Relaxed surfaces of Mg4Rh3GaPt (Amm2)

Miller indices refer to the conventional cell with roughly a = 4.4 Å, b = 4.4 Å, c = 28.9 Å. A slab's termination, or an adsorbate's site, needn't be the most stable one. Unless it was free, the lattice is the bulk crystal's, which may come from another functional.

A (001) slab (2 Ga, 8 Mg, 2 Pt and 6 Rh atoms), relaxed in RPBE with the first 12 atoms held:
18
Lattice="4.4399 0 0 0 4.4435 0 0 0 26.7177" pbc="T T F"
Mg 0 0 5.927
Mg 2.22 2.222 5.926
Rh 2.22 0 7.401
Rh 0 2.222 7.401
Ga 0 0 8.94
Mg 2.22 2.222 8.938
Rh 2.22 0 10.453
Rh 0 2.222 10.452
Mg 0 0 11.98
Ga 2.22 2.222 11.988
Rh 2.22 0 13.469
Rh 0 2.222 13.469
Mg 0 0 15.024
Mg 2.22 2.222 15.031
Pt 2.22 0 16.72
Pt 0 2.222 16.72
Mg 0 0 18.223
Mg 2.22 2.222 18.224

A (001) slab with H added as an adsorbate (4 Ga, 1 H, 16 Mg, 4 Pt and 12 Rh atoms), relaxed in RPBE with the first 24 atoms held:
37
Lattice="4.4399 4.4435 0 -4.4399 4.4435 0 0 0 26.7177" pbc="T T F"
Mg 0 0 5.972
Mg -2.22 2.222 5.971
Mg 2.22 2.222 5.971
Mg 0 4.444 5.972
Pt 0 2.222 7.475
Pt -2.22 4.444 7.475
Pt 2.22 4.444 7.475
Pt 0 6.665 7.475
Mg 0 0 9.17
Mg -2.22 2.222 9.163
Mg 2.22 2.222 9.163
Mg 0 4.444 9.17
Rh 0 2.222 10.749
Rh -2.22 4.444 10.749
Rh 2.22 4.444 10.749
Rh 0 6.665 10.749
Mg 0 0 12.238
Ga -2.22 2.222 12.23
Ga 2.22 2.222 12.23
Mg 0 4.444 12.238
Rh 0 2.222 13.766
Rh -2.22 4.444 13.765
Rh 2.22 4.444 13.765
Rh 0 6.665 13.766
Mg -2.21 2.222 15.273
Mg 2.211 2.222 15.273
Ga 0 4.445 15.261
Ga 0 8.885 15.261
Rh -2.22 4.443 16.801
Rh 2.22 4.443 16.801
Rh 0 6.665 16.776
Rh 0 2.222 16.883
Mg 0 4.495 18.271
Mg -2.163 6.665 18.277
Mg 2.163 6.665 18.277
Mg 0 8.836 18.271
H 0 2.222 18.567

A (001) slab with H added as an adsorbate (4 Ga, 1 H, 16 Mg, 4 Pt and 12 Rh atoms), relaxed in RPBE with the first 24 atoms held:
37
Lattice="4.4399 4.4435 0 -4.4399 4.4435 0 0 0 26.7177" pbc="T T F"
Mg 0 0 5.927
Mg -2.22 2.222 5.926
Mg 2.22 2.222 5.926
Mg 0 4.444 5.927
Rh 0 2.222 7.401
Rh -2.22 4.444 7.401
Rh 2.22 4.444 7.401
Rh 0 6.665 7.401
Ga 0 0 8.94
Mg -2.22 2.222 8.938
Mg 2.22 2.222 8.938
Ga 0 4.444 8.94
Rh 0 2.222 10.452
Rh -2.22 4.444 10.453
Rh 2.22 4.444 10.453
Rh 0 6.665 10.452
Mg 0 0 11.98
Ga -2.22 2.222 11.988
Ga 2.22 2.222 11.988
Mg 0 4.444 11.98
Rh 0 2.222 13.469
Rh -2.22 4.444 13.469
Rh 2.22 4.444 13.469
Rh 0 6.665 13.469
Mg 0.004 0.004 15.042
Mg 2.216 2.218 15.05
Mg -2.187 2.255 15.063
Mg -0.031 4.413 15.055
Pt 2.218 4.446 16.672
Pt 0.002 6.663 16.673
Pt 0.066 2.155 16.855
Pt -2.287 4.51 16.855
Mg 0.006 4.45 18.192
Mg 2.213 6.659 18.194
Mg 2.313 2.315 18.449
Mg 4.345 4.348 18.447
H -1.111 7.773 19.806

A (001) slab with CO added as an adsorbate (1 C, 4 Ga, 16 Mg, 1 O, 4 Pt and 12 Rh atoms), relaxed in RPBE with the first 24 atoms held:
38
Lattice="4.4399 4.4435 0 -4.4399 4.4435 0 0 0 26.7177" pbc="T T F"
Mg 0 0 5.927
Mg -2.22 2.222 5.926
Mg 2.22 2.222 5.926
Mg 0 4.444 5.927
Rh 0 2.222 7.401
Rh -2.22 4.444 7.401
Rh 2.22 4.444 7.401
Rh 0 6.665 7.401
Ga 0 0 8.94
Mg -2.22 2.222 8.938
Mg 2.22 2.222 8.938
Ga 0 4.444 8.94
Rh 0 2.222 10.452
Rh -2.22 4.444 10.453
Rh 2.22 4.444 10.453
Rh 0 6.665 10.452
Mg 0 0 11.98
Ga -2.22 2.222 11.988
Ga 2.22 2.222 11.988
Mg 0 4.444 11.98
Rh 0 2.222 13.469
Rh -2.22 4.444 13.469
Rh 2.22 4.444 13.469
Rh 0 6.665 13.469
Mg 0 0 15.028
Mg -2.22 2.222 15.038
Mg 2.22 2.222 15.038
Mg 0 4.443 15.042
Pt 0 2.199 16.726
Pt -2.242 4.443 16.724
Pt 2.243 4.444 16.726
Pt 0 6.688 16.724
Mg -2.222 2.223 18.234
Mg 0 4.444 18.192
Mg -2.22 6.665 18.233
Mg 0.001 0 18.318
C -4.413 4.418 20.56
O -4.399 4.406 21.717

A (001) slab with CO added as an adsorbate (1 C, 4 Ga, 16 Mg, 1 O, 4 Pt and 12 Rh atoms), relaxed in RPBE with the first 24 atoms held:
38
Lattice="4.4399 4.4435 0 -4.4399 4.4435 0 0 0 26.7177" pbc="T T F"
Mg 0 0 5.972
Mg -2.22 2.222 5.971
Mg 2.22 2.222 5.971
Mg 0 4.444 5.972
Pt 0 2.222 7.475
Pt -2.22 4.444 7.475
Pt 2.22 4.444 7.475
Pt 0 6.665 7.475
Mg 0 0 9.17
Mg -2.22 2.222 9.163
Mg 2.22 2.222 9.163
Mg 0 4.444 9.17
Rh 0 2.222 10.749
Rh -2.22 4.444 10.749
Rh 2.22 4.444 10.749
Rh 0 6.665 10.749
Mg 0 0 12.238
Ga -2.22 2.222 12.23
Ga 2.22 2.222 12.23
Mg 0 4.444 12.238
Rh 0 2.222 13.766
Rh -2.22 4.444 13.765
Rh 2.22 4.444 13.765
Rh 0 6.665 13.766
Ga 0 4.455 15.239
Ga 0 8.875 15.239
Mg -2.18 2.222 15.273
Mg 2.18 2.222 15.273
Rh 0 6.665 16.722
Rh -2.22 4.444 16.788
Rh 2.22 4.444 16.788
Rh 0 2.222 17.186
Mg 0 4.599 18.283
Mg -2.053 6.665 18.297
Mg 2.053 6.665 18.297
Mg 0 8.732 18.283
C 0 2.222 19.055
O 0 2.222 20.265

A (001) slab with CO added as an adsorbate (1 C, 4 Ga, 16 Mg, 1 O, 4 Pt and 12 Rh atoms), relaxed in RPBE with the first 24 atoms held:
38
Lattice="4.4399 4.4435 0 -4.4399 4.4435 0 0 0 26.7177" pbc="T T F"
Mg 0 0 5.972
Mg -2.22 2.222 5.971
Mg 2.22 2.222 5.971
Mg 0 4.444 5.972
Pt 0 2.222 7.475
Pt -2.22 4.444 7.475
Pt 2.22 4.444 7.475
Pt 0 6.665 7.475
Mg 0 0 9.17
Mg -2.22 2.222 9.163
Mg 2.22 2.222 9.163
Mg 0 4.444 9.17
Rh 0 2.222 10.749
Rh -2.22 4.444 10.749
Rh 2.22 4.444 10.749
Rh 0 6.665 10.749
Mg 0 0 12.238
Ga -2.22 2.222 12.23
Ga 2.22 2.222 12.23
Mg 0 4.444 12.238
Rh 0 2.222 13.766
Rh -2.22 4.444 13.765
Rh 2.22 4.444 13.765
Rh 0 6.665 13.766
Ga 0 0 15.3
Mg -2.22 2.222 15.289
Mg 2.22 2.222 15.289
Ga 0 4.443 15.3
Rh 0 2.209 16.814
Rh -2.233 4.443 16.813
Rh 2.232 4.443 16.814
Rh 0 6.677 16.814
Mg -2.221 2.222 18.299
Mg 2.219 2.221 18.299
Mg 0 4.443 18.286
Mg 0 0 18.391
C -0.004 8.874 20.694
O -0.008 8.864 21.847
